Relaxed structures: F-43m BAs(100) on Fd-3m Lu2Ti2O7(100)

4 cells of BAs(100) on 1 of Lu2Ti2O7(100), with [01-1] along [011]; the film is strained by +3.9% and +3.9% in the plane and −2.1% along its normal. The learned potential PET-MAD placed the film on the substrate, for up to three pairs of terminations. DFT then relaxed up to 6 Å on each side of the interface, with the rest of the substrate held and the rest of the film rigid, and the same atoms of each slab alone.

The interface (40 As, 40 B, 16 Lu, 56 O and 16 Ti atoms), relaxed in r2SCAN+rVV10:
168
Lattice="7.0265 0 0 0 7.0265 0 0 0 60.48" pbc="T T F"
O 4.75 1.929 7.295
O 4.758 5.097 7.297
Lu 5.204 0.005 8.232
Ti 4.697 3.513 8.181
O 3.217 3.514 9.379
O 3.661 0.001 9.589
O 5.637 2.237 9.574
O 5.636 4.782 9.577
O 6.994 7.024 9.923
Lu 3.578 1.779 10.717
Lu 3.577 5.252 10.717
Ti 6.825 1.707 10.801
Ti 6.823 5.31 10.803
O 0.046 3.511 11.605
O 1.541 1.456 11.778
O 1.54 5.573 11.778
O 5.525 1.45 12.025
O 5.524 5.577 12.025
O 3.549 3.514 12.066
O 3.53 0 12.562
Ti 1.794 7.024 13.127
Lu 1.743 3.51 13.168
Lu 5.252 3.514 13.275
Ti 5.277 0 13.358
O 0 0 14.066
O 2.046 1.467 14.475
O 4.981 1.467 14.475
O 0 3.513 14.475
O 2.046 5.559 14.475
O 4.981 5.559 14.475
O 3.513 3.513 14.885
Lu 0 1.757 15.717
Ti 3.513 1.757 15.717
Lu 0 5.27 15.717
Ti 3.513 5.27 15.717
O 3.513 0 16.55
O 0 0 16.96
O 2.046 2.046 16.96
O 4.981 2.046 16.96
O 2.046 4.981 16.96
O 4.981 4.981 16.96
O 0 3.513 17.369
Lu 1.757 0 18.202
Lu 5.27 0 18.202
Ti 1.757 3.513 18.202
Ti 5.27 3.513 18.202
O 3.513 3.513 19.035
O 3.513 0 19.444
O 1.467 2.046 19.444
O 5.559 2.046 19.444
O 1.467 4.981 19.444
O 5.559 4.981 19.444
O 0 0 19.853
Ti 0 1.757 20.686
Lu 3.513 1.757 20.686
Ti 0 5.27 20.686
Lu 3.513 5.27 20.686
O 0 3.513 21.519
O 1.467 1.467 21.928
O 5.559 1.467 21.928
O 3.513 3.513 21.928
O 1.467 5.559 21.928
O 5.559 5.559 21.928
O 3.513 0 22.337
Lu 1.627 3.513 22.967
Lu 5.356 3.514 23.079
Ti 1.789 0 23.153
Ti 5.241 0 23.26
O 0.063 0 23.959
O 0.01 3.513 24.281
O 2.07 1.715 24.365
O 2.071 5.311 24.364
O 5.043 1.526 24.542
O 5.043 5.5 24.541
Ti 3.415 1.734 25.604
Lu 0.081 1.759 25.598
Lu 0.081 5.269 25.596
Ti 3.415 5.291 25.603
O 3.893 3.513 25.666
O 3.439 7.026 26.363
O 0.102 0.001 26.728
O 2 2.032 26.982
O 6.889 3.515 26.969
O 2 4.995 26.978
Ti 1.371 3.511 28.008
Lu 1.795 7.02 27.951
O 0.875 1.925 29.296
O 0.879 5.135 29.291
As 4.192 0.013 29.445
As 3.955 3.526 29.378
B 4.315 1.792 30.515
B 4.315 5.26 30.514
B 0.83 1.826 30.607
B 0.831 5.225 30.602
As 6.042 1.788 31.704
As 6.043 5.261 31.702
As 2.601 1.773 31.76
As 2.601 5.277 31.758
B 2.557 0.011 32.939
B 6.088 0.011 32.888
B 6.104 3.525 32.921
B 2.562 3.525 32.952
As 0.801 0.011 34.089
As 4.329 0.011 34.087
As 0.811 3.525 34.105
As 4.333 3.525 34.096
B 0.814 1.768 35.272
B 4.327 1.768 35.272
B 0.814 5.282 35.272
B 4.327 5.282 35.272
As 2.57 1.768 36.442
As 6.084 1.768 36.442
As 2.57 5.282 36.442
As 6.084 5.282 36.442
B 2.57 0.012 37.611
B 6.084 0.012 37.611
B 2.57 3.525 37.611
B 6.084 3.525 37.611
As 0.814 0.012 38.781
As 4.327 0.012 38.781
As 0.814 3.525 38.781
As 4.327 3.525 38.781
B 0.814 1.768 39.951
B 4.327 1.768 39.951
B 0.814 5.282 39.951
B 4.327 5.282 39.951
As 2.57 1.768 41.12
As 6.084 1.768 41.12
As 2.57 5.282 41.12
As 6.084 5.282 41.12
B 2.57 0.012 42.29
B 6.084 0.012 42.29
B 2.57 3.525 42.29
B 6.084 3.525 42.29
As 0.814 0.012 43.46
As 4.327 0.012 43.46
As 0.814 3.525 43.46
As 4.327 3.525 43.46
B 0.814 1.768 44.629
B 4.327 1.768 44.629
B 0.814 5.282 44.629
B 4.327 5.282 44.629
As 2.57 1.768 45.799
As 6.084 1.768 45.799
As 2.57 5.282 45.799
As 6.084 5.282 45.799
B 2.57 0.012 46.968
B 6.084 0.012 46.968
B 2.57 3.525 46.968
B 6.084 3.525 46.968
As 4.329 0.009 48.095
As 4.33 3.542 48.07
As 0.817 3.54 48.189
As 0.817 7.022 48.167
B 4.33 1.806 49.186
B 4.329 5.258 49.238
B 0.817 1.749 49.32
B 0.818 5.3 49.445
As 2.601 1.75 50.438
As 6.064 1.751 50.434
As 2.679 5.298 50.582
As 5.988 5.3 50.575
B 3.385 0.094 51.402
B 5.276 0.096 51.403
B 3.082 3.452 51.447
B 5.583 3.454 51.445
As 4.335 3.083 52.985
As 4.334 0.547 53.166

The strained slab of F-43m BAs(100) alone (40 As and 40 B atoms), relaxed in r2SCAN+rVV10:
80
Lattice="7.0265 0 0 0 7.0265 0 0 0 38.4" pbc="T T F"
As 3.696 0.004 7.362
As 3.816 3.518 7.459
B 4.306 1.741 8.414
B 4.306 5.295 8.414
B 0.835 0.84 8.933
B 0.834 6.197 8.933
As 6.067 1.701 9.567
As 6.067 5.336 9.566
As 2.551 1.733 9.655
As 2.551 5.304 9.655
B 6.123 3.519 10.71
B 2.512 3.519 10.806
B 2.609 0.005 10.908
B 6.061 0.005 10.858
As 4.328 3.519 11.939
As 0.809 0.005 12.028
As 4.338 0.005 12.046
As 0.787 3.519 11.982
B 0.81 1.762 13.18
B 4.324 1.762 13.18
B 0.81 5.275 13.18
B 4.324 5.275 13.18
As 2.567 1.762 14.35
As 6.08 1.762 14.35
As 2.567 5.275 14.35
As 6.08 5.275 14.35
B 2.567 0.005 15.519
B 6.08 0.005 15.519
B 2.567 3.519 15.519
B 6.08 3.519 15.519
As 0.81 0.005 16.689
As 4.324 0.005 16.689
As 0.81 3.519 16.689
As 4.324 3.519 16.689
B 0.81 1.762 17.858
B 4.324 1.762 17.858
B 0.81 5.275 17.858
B 4.324 5.275 17.858
As 2.567 1.762 19.028
As 6.08 1.762 19.028
As 2.567 5.275 19.028
As 6.08 5.275 19.028
B 2.567 0.005 20.198
B 6.08 0.005 20.198
B 2.567 3.519 20.198
B 6.08 3.519 20.198
As 0.81 0.005 21.367
As 4.324 0.005 21.367
As 0.81 3.519 21.367
As 4.324 3.519 21.367
B 0.81 1.762 22.537
B 4.324 1.762 22.537
B 0.81 5.275 22.537
B 4.324 5.275 22.537
As 2.567 1.762 23.706
As 6.08 1.762 23.706
As 2.567 5.275 23.706
As 6.08 5.275 23.706
B 2.567 0.005 24.876
B 6.08 0.005 24.876
B 2.567 3.519 24.876
B 6.08 3.519 24.876
As 4.326 0.003 26.003
As 4.326 3.536 25.977
As 0.813 3.534 26.097
As 0.814 7.016 26.075
B 4.326 1.8 27.093
B 4.326 5.252 27.145
B 0.814 1.743 27.228
B 0.815 5.294 27.353
As 2.598 1.744 28.345
As 6.061 1.745 28.341
As 2.675 5.292 28.49
As 5.984 5.294 28.483
B 3.381 0.088 29.31
B 5.273 0.089 29.31
B 3.079 3.446 29.355
B 5.58 3.448 29.353
As 4.332 3.077 30.892
As 4.331 0.541 31.074

The interface (40 As, 40 B, 16 Lu, 56 O and 16 Ti atoms), relaxed in r2SCAN+rVV10:
168
Lattice="7.0265 0 0 0 7.0265 0 0 0 60.48" pbc="T T F"
O 4.75 1.929 7.427
O 4.758 5.097 7.43
Ti 4.697 3.513 8.313
Lu 5.204 0.005 8.364
O 3.217 3.514 9.511
O 3.661 0.001 9.721
O 5.637 2.237 9.706
O 5.636 4.782 9.71
O 6.994 7.024 10.055
Lu 3.578 1.779 10.849
Lu 3.577 5.252 10.85
Ti 6.825 1.707 10.933
Ti 6.823 5.31 10.935
O 0.046 3.511 11.737
O 1.541 1.456 11.91
O 1.54 5.573 11.91
O 5.525 1.45 12.157
O 3.549 3.514 12.198
O 5.524 5.577 12.157
O 3.53 0 12.694
Lu 1.743 3.51 13.301
Ti 1.794 7.024 13.259
Lu 5.252 3.514 13.407
Ti 5.277 0 13.49
O 0 0 14.198
O 2.046 1.467 14.608
O 4.981 1.467 14.608
O 0 3.513 14.608
O 2.046 5.559 14.608
O 4.981 5.559 14.608
O 3.513 3.513 15.017
Lu 0 1.757 15.85
Ti 3.513 1.757 15.85
Lu 0 5.27 15.85
Ti 3.513 5.27 15.85
O 3.513 0 16.683
O 0 0 17.092
O 2.046 2.046 17.092
O 4.981 2.046 17.092
O 2.046 4.981 17.092
O 4.981 4.981 17.092
O 0 3.513 17.501
Lu 1.757 0 18.334
Lu 5.27 0 18.334
Ti 1.757 3.513 18.334
Ti 5.27 3.513 18.334
O 3.513 3.513 19.167
O 3.513 0 19.576
O 1.467 2.046 19.576
O 5.559 2.046 19.576
O 1.467 4.981 19.576
O 5.559 4.981 19.576
O 0 0 19.985
Ti 0 1.757 20.818
Lu 3.513 1.757 20.818
Ti 0 5.27 20.818
Lu 3.513 5.27 20.818
O 0 3.513 21.651
O 1.467 1.467 22.06
O 5.559 1.467 22.06
O 3.513 3.513 22.06
O 1.467 5.559 22.06
O 5.559 5.559 22.06
O 3.513 0 22.47
Ti 1.742 0.001 23.215
Lu 1.715 3.515 23.208
Ti 5.295 0.003 23.304
Lu 5.274 3.518 23.315
O 0.016 0.009 24.033
O 0.026 3.525 24.4
O 1.976 1.529 24.58
O 1.974 5.505 24.577
O 5.104 1.532 24.743
O 5.107 5.501 24.731
O 3.555 3.513 24.863
Lu 0.051 1.742 25.677
Ti 3.415 1.75 25.681
Lu 0.048 5.321 25.675
Ti 3.421 5.271 25.668
O 3.584 7.024 26.393
O 0.473 0.025 26.779
O 0.127 3.543 26.976
O 2.582 2.155 27.281
O 2.6 4.863 27.263
Lu 2.083 6.962 28.056
Ti 1.5 3.496 28.201
O 0.746 5.362 29.018
O 0.732 1.922 29.101
B 0.556 1.098 30.137
B 0.533 4.633 30.122
As 5.741 0.66 30.849
As 2.437 4.035 30.824
As 2.423 0.552 30.881
As 5.754 4.192 30.886
B 2.323 5.86 32.048
B 2.344 2.353 32.053
B 5.852 2.418 32.055
B 5.84 5.946 32.07
As 0.588 2.382 33.234
As 4.106 2.383 33.24
As 0.579 5.892 33.237
As 4.093 5.89 33.24
B 0.583 0.625 34.405
B 4.084 0.626 34.41
B 0.58 4.138 34.406
B 4.09 4.139 34.411
As 2.337 0.625 35.581
As 5.85 0.625 35.581
As 2.337 4.139 35.581
As 5.85 4.139 35.581
B 2.337 2.382 36.75
B 5.85 2.382 36.75
B 2.337 5.895 36.75
B 5.85 5.895 36.75
As 0.58 2.382 37.92
As 4.094 2.382 37.92
As 0.58 5.895 37.92
As 4.094 5.895 37.92
B 0.58 0.625 39.089
B 4.094 0.625 39.089
B 0.58 4.139 39.089
B 4.094 4.139 39.089
As 2.337 0.625 40.259
As 5.85 0.625 40.259
As 2.337 4.139 40.259
As 5.85 4.139 40.259
B 2.337 2.382 41.429
B 5.85 2.382 41.429
B 2.337 5.895 41.429
B 5.85 5.895 41.429
As 0.58 2.382 42.598
As 4.094 2.382 42.598
As 0.58 5.895 42.598
As 4.094 5.895 42.598
B 0.58 0.625 43.768
B 4.094 0.625 43.768
B 0.58 4.139 43.768
B 4.094 4.139 43.768
As 2.337 0.625 44.938
As 5.85 0.625 44.938
As 2.337 4.139 44.938
As 5.85 4.139 44.938
B 2.337 2.382 46.107
B 5.85 2.382 46.107
B 2.337 5.895 46.107
B 5.85 5.895 46.107
As 0.58 2.382 47.277
As 4.094 2.382 47.277
As 0.58 5.895 47.277
As 4.094 5.895 47.277
B 0.58 4.139 48.393
B 4.093 4.139 48.419
B 0.578 0.626 48.503
B 4.093 0.626 48.452
As 2.316 4.143 49.539
As 5.878 4.143 49.542
As 2.389 0.629 49.668
As 5.801 0.629 49.669
B 2.458 2.46 50.764
B 5.723 2.458 50.764
B 2.457 5.826 50.766
B 5.724 5.826 50.766
As 0.582 2.43 51.891
As 0.582 5.856 51.893
As 4.093 2.825 52.059
As 4.092 5.461 52.064
B 0.601 0.631 52.691
B 0.601 4.143 52.911

The strained slab of F-43m BAs(100) alone (40 As and 40 B atoms), relaxed in r2SCAN+rVV10:
80
Lattice="7.0265 0 0 0 7.0265 0 0 0 35.84" pbc="T T F"
B 0.626 5.091 6.582
B 0.626 6.792 6.582
As 2.372 0.605 7.143
As 5.907 0.605 7.143
As 2.372 4.252 7.143
As 5.906 4.252 7.143
B 2.347 2.429 8.236
B 5.932 2.428 8.237
B 2.399 5.942 8.424
B 5.881 5.941 8.424
As 0.627 2.429 9.482
As 4.139 2.429 9.455
As 0.627 5.942 9.613
As 4.14 5.942 9.579
B 0.627 0.683 10.712
B 4.14 0.685 10.695
B 0.627 4.176 10.712
B 4.14 4.173 10.695
As 2.384 0.673 11.877
As 5.897 0.673 11.877
As 2.384 4.186 11.877
As 5.897 4.186 11.877
B 2.384 2.43 13.047
B 5.897 2.43 13.047
B 2.384 5.943 13.047
B 5.897 5.943 13.047
As 0.627 2.43 14.216
As 4.14 2.43 14.216
As 0.627 5.943 14.216
As 4.14 5.943 14.216
B 0.627 0.673 15.386
B 4.14 0.673 15.386
B 0.627 4.186 15.386
B 4.14 4.186 15.386
As 2.384 0.673 16.556
As 5.897 0.673 16.556
As 2.384 4.186 16.556
As 5.897 4.186 16.556
B 2.384 2.43 17.725
B 5.897 2.43 17.725
B 2.384 5.943 17.725
B 5.897 5.943 17.725
As 0.627 2.43 18.895
As 4.14 2.43 18.895
As 0.627 5.943 18.895
As 4.14 5.943 18.895
B 0.627 0.673 20.064
B 4.14 0.673 20.064
B 0.627 4.186 20.064
B 4.14 4.186 20.064
As 2.384 0.673 21.234
As 5.897 0.673 21.234
As 2.384 4.186 21.234
As 5.897 4.186 21.234
B 2.384 2.43 22.404
B 5.897 2.43 22.404
B 2.384 5.943 22.404
B 5.897 5.943 22.404
As 0.627 2.43 23.573
As 4.14 2.43 23.573
As 0.627 5.943 23.573
As 4.14 5.943 23.573
B 4.139 0.674 24.748
B 0.627 4.187 24.69
B 4.14 4.187 24.716
B 0.625 0.674 24.8
As 2.362 4.191 25.836
As 5.925 4.191 25.839
As 2.436 0.677 25.965
As 5.848 0.676 25.966
B 2.504 2.507 27.06
B 5.77 2.505 27.06
B 2.503 5.874 27.062
B 5.77 5.874 27.062
As 0.628 2.478 28.188
As 0.629 5.903 28.189
As 4.139 2.873 28.356
As 4.138 5.508 28.36
B 0.647 0.679 28.988
B 0.648 4.19 29.208
